Relaxed structures from a DFT study of S substituting for Co at the coincidence interface of Si-terminated CoSi2(111) with Ta-terminated WC-type TaN(0001)

They can include metastable forms and reference structures, such as a clean host or a free molecule. Learned potentials proposed many of the starting structures, and made any amorphous part.

A periodic cell (Co34N36SSi70Ta48), relaxed in r2SCAN with the first 45 atoms held:
189
Lattice="9.3964 3.255 0 -7.5171 6.51 0 -0.1639 0.9145 26.5371" pbc="T T T"
Si 1.687 0.742 0.128
Si -0.131 4.011 0.103
Si 3.576 4.045 0.129
Si 7.318 3.988 0.099
Si -3.946 4.058 0.101
Si -2.024 7.272 0.135
Si 1.707 7.274 0.096
N 1.868 2.199 21.622
N -0.972 2.737 21.575
N 6.531 3.838 21.599
N 3.727 4.382 21.619
N 0.939 4.903 21.608
N -1.88 5.462 21.583
N -4.708 6.033 21.604
N 5.61 6.568 21.572
N -2.832 8.194 21.626
N 2.803 7.103 21.67
N -0.011 7.632 21.677
N 1.852 9.805 21.669
Ta 0.573 3.221 23.025
Ta 5.259 4.99 23.018
Ta -3.072 6.56 23.031
Ta -2.212 3.837 23.082
Ta 8.086 4.396 23.073
Ta 2.438 5.461 23.113
Ta -0.325 5.97 23.085
Ta -5.94 7.055 23.11
Ta 4.397 7.661 23.074
Ta -1.253 8.77 23.114
Ta 3.425 2.756 23.169
Ta 1.547 8.18 23.328
Si 5.187 3.729 25.204
Si 1.699 3.808 25.207
Si 3.328 7.011 25.234
Si -0.369 7.232 25.238
Si -4.138 7.261 25.209
Si 1.672 10.322 25.232
Si -2.219 3.852 25.54
Co -0.35 2.758 25.626
Co -2.204 6.015 25.647
Co 5.301 6.028 25.629
Co -5.937 5.936 25.697
Co 1.456 6.027 25.702
Co -0.284 9.345 25.703
Co 3.421 2.764 26.134
Si -0.174 1.814 1.561
Si -2.034 5.081 1.569
Si 1.704 5.078 1.577
Si 5.469 5.087 1.564
Si -0.158 8.338 1.58
Si 3.592 8.324 1.575
Si 3.593 1.81 1.786
Co -3.915 3.99 2.331
Co -0.169 3.979 2.333
Co 7.348 3.997 2.333
Co 1.715 7.239 2.338
Co 1.675 0.71 2.366
Co 3.596 4.022 2.366
Co -2.008 7.226 2.372
Si -2.044 2.899 3.132
Si 1.704 2.898 3.124
Si 5.486 2.905 3.14
Si -3.92 6.142 3.13
Si -0.142 6.133 3.14
Si 3.602 6.178 3.123
Si 1.687 9.393 3.136
Si -0.165 3.948 4.64
Si -3.912 3.954 4.638
Si 7.359 3.957 4.643
Si 1.722 7.193 4.645
Si 3.608 3.942 4.663
Si -5.805 7.188 4.66
Si -2.026 7.203 4.664
Co 1.719 2.85 5.396
Co -2.044 2.87 5.428
Co 5.496 2.864 5.425
Co -3.91 6.118 5.405
Co -0.154 6.109 5.425
Co 3.617 6.11 5.403
Co 1.707 9.352 5.419
Si -0.162 1.766 6.137
Si 1.732 5.018 6.142
Si 3.605 1.774 6.155
Si -2.037 5.031 6.191
Si 5.49 5.025 6.207
Si -0.156 8.27 6.2
Si 3.608 8.275 6.151
Si -2.055 2.848 7.709
Si 1.708 2.809 7.67
Si 5.52 2.85 7.694
Si -3.907 6.101 7.676
Si -0.142 6.065 7.699
Si 3.635 6.053 7.681
Si 1.732 9.287 7.697
Co -0.203 1.698 8.426
Co 3.628 1.784 8.443
Co 1.749 4.979 8.427
Co 3.65 8.202 8.445
Co -2.047 5.027 8.53
Co -0.155 8.22 8.537
Co 5.495 4.991 8.555
Si -5.788 7.157 9.071
Si -0.14 3.87 9.152
Si 1.769 7.128 9.209
Si -2.057 7.191 9.18
Si -3.894 3.889 9.3
Si 3.618 3.913 9.261
Si 7.352 3.88 9.283
Si 1.784 4.915 10.615
Si -0.169 1.615 10.674
Si 3.617 1.764 10.688
Si -1.983 4.808 10.733
Si 0.015 8.241 10.727
Si 3.633 8.193 10.681
Si 5.498 4.976 10.824
Co -5.75 7.128 11.292
Co -0.123 3.753 11.416
Co 1.778 7.121 11.56
Co 7.254 3.708 11.793
Co -3.758 3.88 11.817
Co 3.549 4.005 11.792
Si 5.291 2.742 12.096
Si -1.891 2.616 12.197
Si 1.738 2.646 12.203
Si 3.703 6.175 12.173
Si 1.869 9.399 12.218
Si -4.225 6.009 12.309
Si 0.426 5.598 12.367
S -1.584 6.858 12.64
Ta 5.317 4.935 14.151
Ta 3.422 2.821 14.314
Ta 0.539 3.365 14.343
Ta 8.133 4.369 14.341
Ta 2.447 5.506 14.332
Ta -5.935 7.126 14.256
Ta -2.244 3.866 14.397
Ta 4.386 7.655 14.357
Ta 1.563 8.161 14.414
Ta -1.259 8.717 14.389
Ta -3.125 6.591 14.501
Ta -0.394 6.073 14.579
N 1.85 2.249 15.779
N -0.984 2.767 15.823
N 6.563 3.865 15.783
N 3.744 4.409 15.758
N -4.731 6.029 15.836
N 5.612 6.565 15.799
N 2.803 7.104 15.848
N 1.872 9.819 15.807
N 0.911 4.942 15.869
N -1.92 5.48 15.949
N -0.007 7.672 15.928
N -2.838 8.225 15.87
Ta 5.301 4.938 17.227
Ta 3.42 2.777 17.257
Ta 0.605 3.307 17.266
Ta -2.219 3.845 17.289
Ta 8.124 4.395 17.26
Ta 2.489 5.48 17.272
Ta -3.165 6.576 17.32
Ta -5.976 7.116 17.256
Ta 4.358 7.649 17.273
Ta 1.552 8.199 17.309
Ta -1.275 8.749 17.298
Ta -0.332 6.025 17.351
N 1.861 2.22 18.716
N -0.962 2.755 18.719
N 6.553 3.856 18.712
N 3.736 4.393 18.711
N 0.93 4.928 18.736
N -1.902 5.473 18.748
N -4.73 6.022 18.727
N 5.609 6.558 18.711
N 2.798 7.106 18.744
N -2.843 8.204 18.739
N 1.86 9.818 18.736
N -0.012 7.658 18.765
Ta 3.424 2.763 20.186
Ta 0.61 3.296 20.164
Ta -2.215 3.841 20.166
Ta 8.118 4.379 20.174
Ta 5.298 4.929 20.151
Ta 2.49 5.474 20.191
Ta -0.321 6.015 20.202
Ta -3.153 6.564 20.178
Ta -5.975 7.101 20.186
Ta 4.36 7.65 20.179
Ta 1.548 8.187 20.241
Ta -1.272 8.729 20.198

A slab (Co34N36SSi70Ta48), relaxed in r2SCAN with the first 45 atoms held:
189
Lattice="9.3964 3.255 0 -7.5171 6.51 0 0 0 37.41" pbc="T T F"
N -0.974 2.744 13.722
N -3.788 3.32 13.722
N 6.529 3.841 13.749
N 0.934 4.908 13.749
N -1.882 5.469 13.722
N -4.71 6.039 13.749
N -0.03 0.044 13.817
N 4.682 1.687 13.768
N 1.865 2.205 13.768
N 3.722 4.386 13.768
N 2.799 7.108 13.817
N -0.016 7.635 13.817
Ta -1.312 1.146 15.223
Ta 0.571 3.227 15.17
Ta -2.215 3.844 15.227
Ta -5.002 4.412 15.223
Ta 5.255 4.995 15.17
Ta -0.329 5.974 15.223
Ta -3.073 6.565 15.17
Ta 1.574 0.55 15.258
Ta 6.261 2.263 15.258
Ta 3.423 2.759 15.314
Ta 2.434 5.465 15.258
Ta 1.544 8.184 15.473
Si -0.207 0.553 17.38
Si 5.188 3.728 17.352
Si 1.702 3.803 17.352
Si 3.328 7.006 17.38
Si -0.368 7.228 17.38
Si -4.138 7.257 17.352
Si -2.215 3.844 17.686
Co -0.345 2.753 17.779
Co 7.234 2.831 17.846
Co -5.937 5.933 17.846
Co -2.204 6.009 17.779
Co 1.456 6.023 17.846
Co 5.302 6.026 17.779
Co 3.423 2.759 18.279
Si 1.526 1.652 18.813
Si -0.294 4.922 18.784
Si 7.155 4.897 18.784
Si -4.108 4.968 18.784
Si 3.413 4.956 18.813
Si -2.187 8.18 18.813
Si 1.544 8.184 18.778
S 4.678 1.685 4.71
Ta 1.534 0.587 6.514
Ta -1.262 1.133 6.51
Ta 6.29 2.232 6.489
Ta 3.385 2.792 6.487
Ta 0.596 3.313 6.508
Ta -2.22 3.832 6.505
Ta -5.035 4.375 6.51
Ta 5.304 4.938 6.509
Ta 2.473 5.48 6.511
Ta -0.327 6.01 6.513
Ta -3.164 6.51 6.485
Ta 1.556 8.191 6.516
N 4.677 1.675 7.937
N -0.012 0.049 7.986
N 1.85 2.219 7.983
N -0.962 2.758 7.983
N -3.784 3.292 7.978
N 6.561 3.848 7.983
N 3.731 4.394 7.983
N 0.91 4.937 7.981
N -1.9 5.466 7.979
N -4.725 6.009 7.982
N 2.795 7.101 7.99
N -0.013 7.643 7.988
Ta 1.547 0.59 9.414
Ta -1.273 1.129 9.414
Ta 6.243 2.216 9.404
Ta 3.423 2.759 9.401
Ta 0.604 3.303 9.409
Ta -2.216 3.843 9.405
Ta -5.035 4.386 9.413
Ta 5.3 4.925 9.406
Ta 2.481 5.474 9.417
Ta -0.337 6.018 9.411
Ta -3.154 6.558 9.396
Ta 1.545 8.186 9.428
N -0.022 0.042 10.882
N 4.677 1.678 10.86
N 1.861 2.214 10.866
N -0.964 2.755 10.858
N -3.784 3.304 10.859
N 6.554 3.84 10.862
N 3.731 4.385 10.866
N 0.918 4.931 10.864
N -1.898 5.473 10.857
N -4.72 6.017 10.862
N 2.793 7.104 10.881
N -0.018 7.644 10.88
Ta 1.542 0.589 12.332
Ta -1.28 1.123 12.322
Ta 6.244 2.214 12.329
Ta 3.423 2.759 12.329
Ta 0.607 3.298 12.305
Ta -2.215 3.844 12.3
Ta -5.038 4.396 12.322
Ta 5.297 4.928 12.305
Ta 2.484 5.475 12.332
Ta -0.326 6.015 12.321
Ta -3.152 6.562 12.302
Ta 1.544 8.184 12.377
Si -0.34 2.749 20.259
Si 7.188 2.764 20.268
Si -5.972 6.007 20.269
Si -2.202 6.014 20.259
Si 1.537 6.018 20.269
Si 5.296 6.023 20.259
Si 3.422 2.759 20.473
Co -4.084 4.932 21.031
Co -0.336 4.919 21.032
Co 7.175 4.935 21.032
Co 1.543 8.186 21.036
Co 1.508 1.654 21.071
Co 3.421 4.969 21.07
Co -2.18 8.164 21.066
Si -0.365 0.578 21.847
Si -2.214 3.843 21.836
Si 1.536 3.845 21.847
Si 5.307 3.849 21.841
Si -4.093 7.091 21.841
Si -0.311 7.081 21.84
Si 3.428 7.128 21.838
Si 1.538 1.667 23.381
Si -4.09 4.932 23.352
Si -0.329 4.927 23.357
Si 3.426 4.935 23.377
Si 7.177 4.934 23.356
Si -2.21 8.181 23.373
Si 1.545 8.184 23.358
Co -0.35 0.586 24.14
Co 1.551 3.838 24.141
Co 5.302 3.842 24.131
Co -2.212 3.85 24.133
Co -4.092 7.097 24.13
Co -0.329 7.095 24.129
Co 3.427 7.108 24.125
Si -0.338 2.758 24.884
Si 3.425 2.755 24.905
Si 7.177 2.754 24.901
Si -5.978 6.017 24.889
Si -2.211 6.013 24.896
Si 1.55 6.012 24.887
Si 5.305 6.016 24.882
Si -0.35 0.577 26.445
Si 1.563 3.833 26.445
Si 5.312 3.848 26.42
Si -2.212 3.858 26.442
Si -4.102 7.1 26.418
Si -0.328 7.086 26.42
Si 3.427 7.101 26.429
Co 3.454 2.749 27.221
Co 7.165 2.733 27.215
Co -0.332 2.756 27.183
Co -5.972 6.015 27.19
Co -2.22 6.036 27.211
Co 1.548 6.012 27.188
Co 5.305 6.011 27.186
Si 1.543 1.68 27.963
Si -4.096 4.919 27.959
Si -0.335 4.918 27.956
Si 3.422 4.933 27.964
Si 7.193 4.924 27.955
Si -2.211 8.178 27.979
Si 1.556 8.18 27.963
Si 3.47 2.749 29.5
Si 7.153 2.721 29.496
Si -0.331 2.755 29.488
Si -5.984 6.007 29.483
Si 1.558 6.003 29.483
Si 5.307 6.024 29.481
Si -2.227 6.062 29.498
Co -0.395 4.943 30.247
Co 7.199 4.861 30.249
Co 1.596 1.716 30.258
Co -4.065 4.938 30.252
Co 3.425 4.899 30.259
Co 1.521 8.197 30.258
Si -0.265 0.616 30.891
Si -2.22 3.768 30.883
Si 1.487 3.888 30.892
Si 5.308 3.965 30.911
Si -4.199 7.034 30.913
Si -0.231 7.031 30.907
Si 3.426 7.098 30.897

A slab (Co34N36SSi70Ta48), relaxed in r2SCAN with the first 45 atoms held:
189
Lattice="9.3964 3.255 0 -7.5171 6.51 0 0 0 37.41" pbc="T T F"
N -0.974 2.744 13.722
N -3.788 3.32 13.722
N 6.529 3.841 13.749
N 0.934 4.908 13.749
N -1.882 5.469 13.722
N -4.71 6.039 13.749
N -0.03 0.044 13.817
N 4.682 1.687 13.768
N 1.865 2.205 13.768
N 3.722 4.386 13.768
N 2.799 7.108 13.817
N -0.016 7.635 13.817
Ta -1.312 1.146 15.223
Ta 0.571 3.227 15.17
Ta -2.215 3.844 15.227
Ta -5.002 4.412 15.223
Ta 5.255 4.995 15.17
Ta -0.329 5.974 15.223
Ta -3.073 6.565 15.17
Ta 1.574 0.55 15.258
Ta 6.261 2.263 15.258
Ta 3.423 2.759 15.314
Ta 2.434 5.465 15.258
Ta 1.544 8.184 15.473
Si -0.207 0.553 17.38
Si 5.188 3.728 17.352
Si 1.702 3.803 17.352
Si 3.328 7.006 17.38
Si -0.368 7.228 17.38
Si -4.138 7.257 17.352
Si -2.215 3.844 17.686
Co -0.345 2.753 17.779
Co 7.234 2.831 17.846
Co -5.937 5.933 17.846
Co -2.204 6.009 17.779
Co 1.456 6.023 17.846
Co 5.302 6.026 17.779
Co 3.423 2.759 18.279
Si 1.526 1.652 18.813
Si -0.294 4.922 18.784
Si 7.155 4.897 18.784
Si -4.108 4.968 18.784
Si 3.413 4.956 18.813
Si -2.187 8.18 18.813
Si 1.544 8.184 18.778
Ta 1.543 0.589 6.506
Ta -1.275 1.131 6.505
Ta 6.243 2.217 6.506
Ta 3.423 2.76 6.504
Ta 0.605 3.302 6.502
Ta -2.215 3.845 6.5
Ta -5.035 4.388 6.505
Ta 5.302 4.929 6.503
Ta 2.483 5.473 6.506
Ta -0.335 6.016 6.505
Ta -3.155 6.558 6.502
Ta 1.544 8.185 6.511
N -0.022 0.045 7.985
N 4.677 1.676 7.98
N 1.858 2.216 7.98
N -0.962 2.758 7.977
N -3.782 3.303 7.977
N 6.555 3.844 7.98
N 3.735 4.387 7.98
N 0.918 4.93 7.98
N -1.9 5.473 7.977
N -4.721 6.015 7.98
N 2.795 7.101 7.985
N -0.02 7.643 7.985
Ta 1.543 0.589 9.412
Ta -1.275 1.13 9.409
Ta 6.243 2.216 9.412
Ta 3.423 2.759 9.41
Ta 0.605 3.301 9.405
Ta -2.215 3.844 9.401
Ta -5.036 4.388 9.409
Ta 5.301 4.929 9.405
Ta 2.483 5.473 9.412
Ta -0.334 6.016 9.409
Ta -3.154 6.558 9.405
Ta 1.544 8.184 9.424
N -0.024 0.041 10.88
N 4.678 1.679 10.866
N 1.86 2.213 10.866
N -0.964 2.755 10.858
N -3.784 3.306 10.857
N 6.554 3.842 10.863
N 3.732 4.386 10.866
N 0.92 4.93 10.862
N -1.896 5.473 10.857
N -4.722 6.017 10.863
N 2.793 7.104 10.88
N -0.017 7.643 10.88
Ta 1.541 0.589 12.331
Ta -1.28 1.123 12.32
Ta 6.244 2.214 12.331
Ta 3.423 2.759 12.331
Ta 0.607 3.297 12.304
Ta -2.215 3.844 12.299
Ta -5.038 4.396 12.32
Ta 5.297 4.929 12.304
Ta 2.485 5.475 12.331
Ta -0.325 6.014 12.321
Ta -3.152 6.562 12.304
Ta 1.544 8.184 12.376
Si -0.339 2.751 20.258
Si 7.191 2.766 20.269
Si -5.97 6.008 20.268
Si -2.203 6.015 20.259
Si 1.538 6.021 20.268
Si 5.296 6.025 20.259
Si 3.423 2.763 20.472
Co -4.084 4.932 21.031
Co -0.336 4.921 21.032
Co 7.176 4.937 21.031
Co 1.547 8.189 21.037
Co 1.509 1.657 21.07
Co 3.42 4.973 21.071
Co -2.178 8.167 21.067
Si -0.362 0.582 21.847
Si -2.213 3.845 21.836
Si 1.536 3.849 21.847
Si 5.308 3.854 21.838
Si -4.093 7.093 21.838
Si -0.309 7.083 21.837
Si 3.429 7.131 21.849
Si 1.539 1.676 23.38
Si -4.09 4.933 23.353
Si -0.329 4.93 23.357
Si 3.424 4.944 23.378
Si 7.181 4.938 23.356
Si -2.209 8.187 23.377
Si 1.55 8.191 23.359
Co -0.345 0.593 24.141
Co 1.549 3.847 24.14
Co -2.211 3.851 24.132
Co 5.302 3.852 24.123
Co -4.093 7.098 24.123
Co -0.323 7.099 24.122
Co 3.428 7.114 24.143
Si -0.335 2.764 24.899
Si 3.427 2.758 24.895
Si 7.176 2.761 24.89
Si -5.975 6.027 24.898
Si -2.208 6.02 24.884
Si 1.548 6.016 24.895
Si 5.309 6.019 24.89
Si -0.345 0.595 26.447
Si 1.554 3.841 26.446
Si -2.207 3.858 26.443
Si 5.307 3.857 26.417
Si -4.101 7.104 26.416
Si -0.325 7.096 26.418
Si 3.428 7.109 26.445
Co -0.332 2.765 27.207
Co 3.442 2.755 27.193
Co 7.17 2.752 27.189
Co -5.976 6.026 27.205
Co -2.212 6.035 27.184
Co 1.55 6.016 27.202
Co 5.308 6.022 27.2
Si 1.541 1.684 27.982
Si -4.094 4.936 27.966
Si -0.329 4.927 27.973
Si 3.428 4.936 27.972
Si 7.189 4.937 27.973
Si -2.212 8.187 28.021
Si 1.548 8.187 27.972
Si 3.424 2.768 29.444
Si 7.186 2.765 29.442
Si -2.214 6.024 29.44
Si -0.332 2.766 29.523
Si -6.024 5.997 29.508
Si 1.596 5.989 29.507
Si 5.309 6.08 29.506
Co 1.61 1.688 30.291
Co 3.488 4.878 30.272
Co 7.156 4.877 30.281
Co -4.069 5.019 30.266
Co -0.37 4.988 30.28
Co 1.464 8.168 30.272
Si -0.294 0.614 30.924
Si -2.217 3.809 30.916
Si 1.511 3.879 30.922
Si 3.425 7.108 30.915
Si 5.317 3.752 30.958
Si -0.419 7.141 30.96
Si -4.017 7.162 30.963
S -2.21 8.19 32.073

A slab (Co34N36SSi70Ta48), relaxed in r2SCAN with the first 45 atoms held:
189
Lattice="9.3964 3.255 0 -7.5171 6.51 0 0 0 37.41" pbc="T T F"
N -0.974 2.744 13.722
N -3.788 3.32 13.722
N 6.529 3.841 13.749
N 0.934 4.908 13.749
N -1.882 5.469 13.722
N -4.71 6.039 13.749
N -0.03 0.044 13.817
N 4.682 1.687 13.768
N 1.865 2.205 13.768
N 3.722 4.386 13.768
N 2.799 7.108 13.817
N -0.016 7.635 13.817
Ta -1.312 1.146 15.223
Ta 0.571 3.227 15.17
Ta -2.215 3.844 15.227
Ta -5.002 4.412 15.223
Ta 5.255 4.995 15.17
Ta -0.329 5.974 15.223
Ta -3.073 6.565 15.17
Ta 1.574 0.55 15.258
Ta 6.261 2.263 15.258
Ta 3.423 2.759 15.314
Ta 2.434 5.465 15.258
Ta 1.544 8.184 15.473
Si -0.207 0.553 17.38
Si 5.188 3.728 17.352
Si 1.702 3.803 17.352
Si 3.328 7.006 17.38
Si -0.368 7.228 17.38
Si -4.138 7.257 17.352
Si -2.215 3.844 17.686
Co -0.345 2.753 17.779
Co 7.234 2.831 17.846
Co -5.937 5.933 17.846
Co -2.204 6.009 17.779
Co 1.456 6.023 17.846
Co 5.302 6.026 17.779
Co 3.423 2.759 18.279
Si 1.526 1.652 18.813
Si -0.294 4.922 18.784
Si 7.155 4.897 18.784
Si -4.108 4.968 18.784
Si 3.413 4.956 18.813
Si -2.187 8.18 18.813
Si 1.544 8.184 18.778
S -1.9 5.483 4.708
Ta 1.534 0.6 6.512
Ta -1.28 1.119 6.51
Ta 6.244 2.226 6.513
Ta 3.412 2.767 6.509
Ta 0.612 3.296 6.511
Ta -2.224 3.797 6.482
Ta -5.045 4.385 6.513
Ta 5.302 4.916 6.508
Ta 2.495 5.479 6.512
Ta -0.288 6.031 6.488
Ta -3.193 6.59 6.486
Ta 1.556 8.187 6.516
N -1.901 5.473 7.934
N -0.023 0.045 7.991
N 4.673 1.682 7.983
N 1.85 2.223 7.981
N -0.961 2.751 7.979
N -3.786 3.296 7.979
N 6.553 3.833 7.981
N 3.735 4.387 7.986
N 0.926 4.93 7.983
N -4.729 6.018 7.983
N 2.805 7.104 7.986
N -0.015 7.647 7.987
Ta 1.542 0.591 9.417
Ta -1.277 1.128 9.414
Ta 6.242 2.212 9.414
Ta 3.421 2.76 9.414
Ta 0.602 3.304 9.407
Ta -2.215 3.845 9.392
Ta -5.032 4.39 9.411
Ta 5.302 4.927 9.409
Ta 2.485 5.475 9.417
Ta -0.334 6.015 9.401
Ta -3.154 6.558 9.396
Ta 1.546 8.184 9.428
N -0.024 0.041 10.881
N 4.677 1.677 10.866
N 1.858 2.215 10.868
N -0.965 2.756 10.857
N -3.782 3.306 10.857
N 6.554 3.839 10.864
N 3.732 4.386 10.867
N 0.919 4.931 10.862
N -1.897 5.473 10.851
N -4.721 6.017 10.862
N 2.795 7.104 10.882
N -0.017 7.642 10.88
Ta 1.541 0.589 12.332
Ta -1.28 1.123 12.322
Ta 6.244 2.213 12.332
Ta 3.423 2.759 12.332
Ta 0.607 3.298 12.305
Ta -2.215 3.845 12.297
Ta -5.038 4.396 12.321
Ta 5.297 4.929 12.305
Ta 2.485 5.475 12.332
Ta -0.326 6.014 12.319
Ta -3.152 6.561 12.302
Ta 1.544 8.184 12.377
Si -0.343 2.746 20.259
Si 7.185 2.762 20.268
Si -5.975 6.004 20.269
Si -2.205 6.012 20.259
Si 1.534 6.015 20.269
Si 5.293 6.02 20.259
Si 3.418 2.756 20.473
Co -4.087 4.929 21.031
Co -0.34 4.917 21.032
Co 7.171 4.932 21.032
Co 1.54 8.183 21.036
Co 1.504 1.651 21.071
Co 3.417 4.966 21.07
Co -2.184 8.162 21.066
Si -0.369 0.575 21.847
Si -2.218 3.84 21.836
Si 1.531 3.842 21.847
Si 5.303 3.846 21.841
Si -4.097 7.088 21.841
Si -0.315 7.077 21.84
Si 3.424 7.125 21.838
Si 1.531 1.662 23.381
Si -4.097 4.927 23.352
Si -0.335 4.922 23.357
Si 3.419 4.93 23.377
Si 7.17 4.929 23.357
Si -2.217 8.176 23.373
Si 1.538 8.178 23.358
Co -0.357 0.58 24.14
Co -2.219 3.845 24.133
Co 1.544 3.833 24.141
Co 5.295 3.836 24.131
Co -4.099 7.092 24.13
Co -0.337 7.09 24.129
Co 3.42 7.102 24.125
Si 3.418 2.749 24.905
Si 7.169 2.749 24.901
Si -0.345 2.753 24.884
Si -5.986 6.012 24.889
Si -2.219 6.007 24.896
Si 1.542 6.006 24.887
Si 5.297 6.01 24.881
Si -0.36 0.57 26.445
Si 1.554 3.826 26.445
Si 5.302 3.841 26.42
Si -2.222 3.851 26.442
Si -4.111 7.092 26.418
Si -0.338 7.078 26.42
Si 3.418 7.093 26.429
Co -0.342 2.749 27.183
Co 3.444 2.741 27.221
Co 7.155 2.726 27.215
Co -5.982 6.008 27.19
Co -2.23 6.028 27.211
Co 1.538 6.004 27.188
Co 5.295 6.003 27.185
Si 1.533 1.672 27.963
Si -4.106 4.911 27.959
Si -0.345 4.91 27.956
Si 3.412 4.926 27.964
Si 7.183 4.917 27.955
Si -2.221 8.17 27.978
Si 1.546 8.172 27.963
Si -0.341 2.746 29.488
Si 3.459 2.741 29.5
Si 7.143 2.713 29.497
Si -5.995 5.999 29.483
Si 1.547 5.994 29.483
Si 5.296 6.015 29.481
Si -2.237 6.053 29.498
Co -0.406 4.935 30.246
Co 7.189 4.853 30.248
Co 1.585 1.707 30.257
Co -4.076 4.929 30.252
Co 3.414 4.89 30.259
Co 1.51 8.188 30.257
Si -0.276 0.608 30.891
Si -2.231 3.76 30.883
Si 1.476 3.879 30.892
Si 5.297 3.956 30.91
Si -4.21 7.025 30.912
Si -0.242 7.022 30.906
Si 3.415 7.089 30.897
